Relaxed structures: CdS0.375Te0.625/CdTe on CdTe(001)

Each layer is strained to the substrate's lattice, and an alloy is one quasirandom cell.

A superlattice of the two layers (Cd48S11Te37), relaxed in r2SCAN:
96
Lattice="9.232 0 0 0 9.232 0 0 0 37.1691" pbc="T T T"
Cd 4.417 0.049 0.806
Cd 4.417 4.567 0.806
Cd 0.204 0 0.875
Cd 0.204 4.617 0.875
Te 6.9 0.03 2.214
Te 6.9 4.586 2.214
S 2.339 0.028 2.33
S 2.339 4.588 2.33
Cd 2.43 6.924 3.571
Cd 2.325 2.308 3.665
Cd 6.771 6.924 3.752
Cd 6.914 2.308 3.851
S 0.048 2.308 4.995
S 4.568 2.308 5.009
S 4.554 6.924 5.045
Te 0.037 6.924 5.099
Cd 4.606 0.016 6.284
Cd 4.606 4.6 6.284
Cd 0.004 0.2 6.474
Cd 0.004 4.415 6.474
Te 2.367 0.062 7.996
Te 6.864 0.06 8.023
Te 2.367 4.554 7.996
Te 6.864 4.556 8.023
Cd 2.311 6.924 9.506
Cd 6.915 6.924 9.604
Cd 2.485 2.308 9.693
Cd 6.738 2.308 9.777
Te 0.046 2.308 11.169
S 4.563 2.308 11.198
Te 0.049 6.924 11.197
Te 4.564 6.924 11.206
Cd 4.45 0.17 12.649
Cd 4.45 4.446 12.649
Cd 0.199 0.015 12.82
Cd 0.199 4.6 12.82
Te 6.88 0.063 14.129
Te 6.88 4.553 14.129
S 2.384 0.056 14.193
S 2.384 4.56 14.193
Cd 2.5 6.924 15.386
Cd 2.338 2.308 15.563
Cd 6.703 6.924 15.61
Cd 6.919 2.308 15.815
Te 0.054 6.924 16.847
S 0.077 2.308 16.902
S 4.554 2.308 16.949
S 4.534 6.924 16.965
Cd 4.573 0.017 18.223
Cd 4.573 4.599 18.223
Cd 0.047 0.134 18.304
Cd 0.047 4.482 18.304
Te 2.334 0.023 19.95
Te 6.904 0.024 19.855
Te 2.334 4.593 19.95
Te 6.904 4.592 19.855
Cd 6.896 2.308 21.538
Cd 2.309 6.924 21.55
Cd 6.926 6.924 21.484
Cd 2.337 2.308 21.605
Te 4.635 2.308 23.24
Te 9.216 2.308 23.185
Te 4.635 6.924 23.175
Te 9.216 6.924 23.171
Cd 9.23 4.62 24.831
Cd 9.23 9.228 24.831
Cd 4.619 4.636 24.852
Cd 4.619 9.212 24.852
Te 2.303 4.62 26.491
Te 6.929 4.619 26.487
Te 2.303 9.229 26.491
Te 6.929 9.229 26.487
Cd 2.307 2.308 28.146
Cd 6.924 2.308 28.127
Cd 2.31 6.924 28.15
Cd 6.923 6.924 28.129
Te 4.628 2.308 29.787
Te 9.219 2.308 29.786
Te 4.629 6.924 29.788
Te 9.22 6.924 29.778
Cd 4.647 0.001 31.438
Cd 4.647 4.615 31.438
Cd 9.198 4.622 31.427
Cd 9.198 9.226 31.427
Te 2.301 4.628 33.022
Te 2.301 9.22 33.022
Te 6.929 4.627 33.133
Te 6.929 9.221 33.133
Cd 2.27 2.308 34.627
Cd 2.306 6.924 34.672
Cd 6.956 2.308 34.779
Cd 6.923 6.924 34.823
Te 4.548 2.308 36.295
Te 0.068 2.308 36.388
Te 0.066 6.924 36.396
Te 4.548 6.924 36.386
